Relaxed structures: R3m BaTiO3(11-20) on P-62m CaP(10-10)

2 cells of BaTiO3(11-20) on 1 of CaP(10-10), with [1-102] along [0001]; the film is strained by +0.7% and −4.7% in the plane and +2.2% along its normal. The learned potential PET-MAD placed the film on the substrate, for up to three pairs of terminations. DFT then relaxed up to 6 Å on each side of the interface, with the rest of the substrate held and the rest of the film rigid, and the same atoms of each slab alone.

The interface (14 Ba, 24 Ca, 42 O, 24 P and 14 Ti atoms), relaxed in r2SCAN+rVV10:
118
Lattice="5.7042 0 0 0 7.626 0 0 0 60.48" pbc="T T F"
Ca 2.852 5.466 7.541
P 1.105 7.566 7.575
P 4.591 7.575 7.574
Ca 0.001 2.434 7.817
Ca 2.852 1.046 9.709
P 1.726 3.79 9.662
P 3.979 3.786 9.658
Ca 5.702 6.144 9.778
Ca 0 2.622 11.772
P 1.147 0 11.922
P 4.557 0 11.922
Ca 2.852 5.176 12.081
Ca 2.852 1.363 13.964
P 1.147 3.813 14.123
P 4.557 3.813 14.123
Ca 0 6.451 14.29
P 1.734 0 16.324
P 3.97 0 16.324
Ca 0 2.349 16.324
Ca 2.852 4.9 16.324
Ca 0 6.451 18.359
P 1.147 3.813 18.526
P 4.557 3.813 18.526
Ca 2.852 1.363 18.685
Ca 2.852 5.176 20.568
P 1.147 0 20.727
P 4.557 0 20.727
Ca 0 2.638 20.894
Ca 2.852 1.087 22.929
P 1.734 3.813 22.929
P 3.97 3.813 22.929
Ca 0 6.162 22.929
Ca 0 2.638 24.963
P 1.147 0 25.13
P 4.557 0 25.13
Ca 2.852 5.176 25.29
Ca 2.847 1.367 27.131
P 1.149 3.804 27.311
P 4.551 3.808 27.342
Ca 5.697 6.429 27.467
P 3.936 7.61 29.404
Ca 0.042 2.274 29.461
Ca 2.778 4.879 29.535
P 1.721 7.599 29.544
Ca 5.512 6.485 31.416
P 4.619 3.82 31.561
P 1.098 3.782 31.727
Ca 3.014 1.375 31.881
O 4.069 3.173 32.995
O 4.208 7.303 33.061
O 2.551 1.429 34.196
O 2.752 5.263 34.379
Ba 5.674 1.464 34.503
Ba 5.67 5.235 34.544
Ti 2.965 7.153 34.541
Ti 2.83 3.374 34.586
O 4.158 3.307 35.828
O 1.376 3.353 35.839
O 1.377 7.161 35.845
O 4.188 7.212 35.877
O 5.603 5.256 37.244
O 5.63 1.45 37.267
Ba 2.846 1.44 37.408
Ti 0.042 3.349 37.426
Ba 2.853 5.265 37.401
Ti 0.077 7.169 37.385
O 1.395 3.362 38.721
O 1.392 7.16 38.72
O 4.282 3.351 38.81
O 4.273 7.167 38.817
Ba 0.047 1.446 40.249
Ti 2.983 3.34 40.249
Ba 0.047 5.259 40.249
Ti 2.983 7.153 40.249
O 2.788 1.453 40.251
O 2.788 5.266 40.251
O 1.365 3.364 41.736
O 4.217 3.365 41.656
O 1.365 7.177 41.736
O 4.217 7.178 41.656
Ba 2.899 1.446 43.137
O 5.64 1.453 43.139
Ti 0.131 3.34 43.137
Ba 2.899 5.259 43.137
O 5.64 5.266 43.139
Ti 0.131 7.153 43.137
O 1.365 3.365 44.544
O 1.365 7.178 44.544
O 4.217 3.364 44.624
O 4.217 7.177 44.624
Ba 0.047 1.446 46.025
O 2.788 1.453 46.028
Ti 2.983 3.34 46.025
Ba 0.047 5.259 46.025
O 2.788 5.266 46.028
Ti 2.983 7.153 46.025
O 4.217 3.365 47.432
O 4.217 7.178 47.432
O 1.365 3.364 47.512
O 1.365 7.177 47.512
Ba 2.888 1.45 48.883
O 5.625 1.457 48.923
Ti 0.141 3.355 48.934
Ba 2.888 5.263 48.883
O 5.625 5.27 48.923
Ti 0.141 7.168 48.934
O 4.244 3.361 50.339
O 4.244 7.174 50.339
O 1.33 3.363 50.353
O 1.33 7.176 50.353
Ti 3.124 3.361 51.763
Ti 3.124 7.174 51.763
Ba 0.054 1.455 51.9
O 2.661 1.456 51.889
Ba 0.054 5.268 51.9
O 2.661 5.269 51.889
O 4.34 3.361 53
O 4.34 7.173 53

The strained slab of R3m BaTiO3(11-20) alone (14 Ba, 42 O and 14 Ti atoms), relaxed in r2SCAN+rVV10:
70
Lattice="5.7042 0 0 0 7.626 0 0 0 33.6" pbc="T T F"
O 4.357 3.352 6.951
O 4.356 7.163 6.952
Ba 0.052 1.444 8.052
O 2.671 1.444 8.059
Ba 0.052 5.257 8.056
O 2.671 5.257 8.061
Ti 3.129 3.351 8.176
Ti 3.129 7.164 8.176
O 1.336 3.35 9.582
O 4.247 3.35 9.609
O 1.336 7.165 9.581
O 4.246 7.164 9.609
Ba 2.889 1.443 11.046
O 5.631 1.445 11.013
Ti 0.145 3.35 11.005
Ba 2.889 5.256 11.046
O 5.631 5.258 11.011
Ti 0.145 7.164 11.005
O 1.384 3.352 12.407
O 1.384 7.165 12.407
O 4.223 3.352 12.522
O 4.223 7.164 12.522
Ba 0.045 1.443 13.91
O 2.786 1.449 13.913
Ti 2.981 3.337 13.911
Ba 0.045 5.256 13.91
O 2.786 5.262 13.913
Ti 2.981 7.149 13.911
O 4.215 3.362 15.318
O 4.215 7.175 15.318
O 1.363 3.36 15.398
O 1.363 7.173 15.398
Ba 2.897 1.443 16.798
O 5.638 1.449 16.801
Ti 0.129 3.337 16.799
Ba 2.897 5.256 16.798
O 5.638 5.262 16.801
Ti 0.129 7.149 16.799
O 1.363 3.362 18.206
O 1.363 7.175 18.206
O 4.215 3.36 18.285
O 4.215 7.173 18.285
Ba 0.045 1.443 19.686
O 2.786 1.449 19.689
Ti 2.981 3.337 19.687
Ba 0.045 5.256 19.686
O 2.786 5.262 19.689
Ti 2.981 7.149 19.687
O 4.215 3.362 21.094
O 4.215 7.175 21.094
O 1.363 3.36 21.174
O 1.363 7.173 21.174
Ba 2.886 1.446 22.545
Ba 2.886 5.259 22.545
O 5.623 1.454 22.585
Ti 0.14 3.352 22.595
O 5.623 5.267 22.585
Ti 0.14 7.165 22.595
O 1.328 3.359 24.015
O 4.242 3.357 24
O 1.328 7.172 24.015
O 4.242 7.17 24
Ti 3.123 3.358 25.424
Ti 3.123 7.171 25.424
Ba 0.052 1.452 25.561
O 2.66 1.453 25.55
Ba 0.052 5.265 25.561
O 2.66 5.266 25.55
O 4.339 3.357 26.661
O 4.339 7.17 26.661
